Relaxed crystal structures

Y3HfGa12 (P4/mmm), relaxed in r2SCAN:
{"group": "P4/mmm", "cell": {"a": 4.2, "c": 16.803}, "sites": [["Y", "1a", 0, 0, 0], ["Y", "2g", 0, 0, 0.2565], ["Hf", "1b", 0, 0, 0.5], ["Ga", "1c", 0.5, 0.5, 0], ["Ga", "1d", 0.5, 0.5, 0.5], ["Ga", "2h", 0.5, 0.5, 0.2512], ["Ga", "4i", 0, 0.5, 0.1277], ["Ga", "4i", 0, 0.5, 0.3823]]}

TmPdGa2 (Cmcm), relaxed in r2SCAN:
{"group": "Cmcm", "cell": {"a": 4.36, "b": 9.983, "c": 6.539}, "sites": [["Tm", "4c", 0, 0.0874, 0.25], ["Pd", "4c", 0, 0.7987, 0.25], ["Ga", "8f", 0, 0.3726, 0.0535]]}

Ti6Ni7Ga16 (Fm-3m), relaxed in r2SCAN:
{"group": "Fm-3m", "cell": {"a": 11.758}, "sites": [["Ti", "24e", 0.2938, 0, 0], ["Ni", "4a", 0, 0, 0], ["Ni", "24d", 0, 0.25, 0.25], ["Ga", "32f", 0.1231, 0.1231, 0.1231], ["Ga", "32f", 0.3496, 0.3496, 0.3496]]}

Ti6Ni7Ga16N (Fm-3m), relaxed in r2SCAN:
{"group": "Fm-3m", "cell": {"a": 11.727}, "sites": [["Ti", "24e", 0.3196, 0, 0], ["Ni", "4a", 0, 0, 0], ["Ni", "24d", 0, 0.25, 0.25], ["Ga", "32f", 0.1188, 0.1188, 0.1188], ["Ga", "32f", 0.338, 0.338, 0.338], ["N", "4b", 0.5, 0.5, 0.5]]}

Ti6Ni7Ga16 (Fm-3m), relaxed in BEEF-vdW:
{"group": "Fm-3m", "cell": {"a": 11.95}, "sites": [["Ti", "24e", 0.2906, 0, 0], ["Ni", "4a", 0, 0, 0], ["Ni", "24d", 0, 0.25, 0.25], ["Ga", "32f", 0.1236, 0.1236, 0.1236], ["Ga", "32f", 0.3514, 0.3514, 0.3514]]}

TbRuGa3 (Pm-3m), relaxed in r2SCAN:
{"group": "Pm-3m", "cell": {"a": 6.39}, "sites": [["Tb", "3c", 0, 0.5, 0.5], ["Ru", "3d", 0.5, 0, 0], ["Ga", "1b", 0.5, 0.5, 0.5], ["Ga", "8g", 0.2093, 0.2093, 0.2093]]}
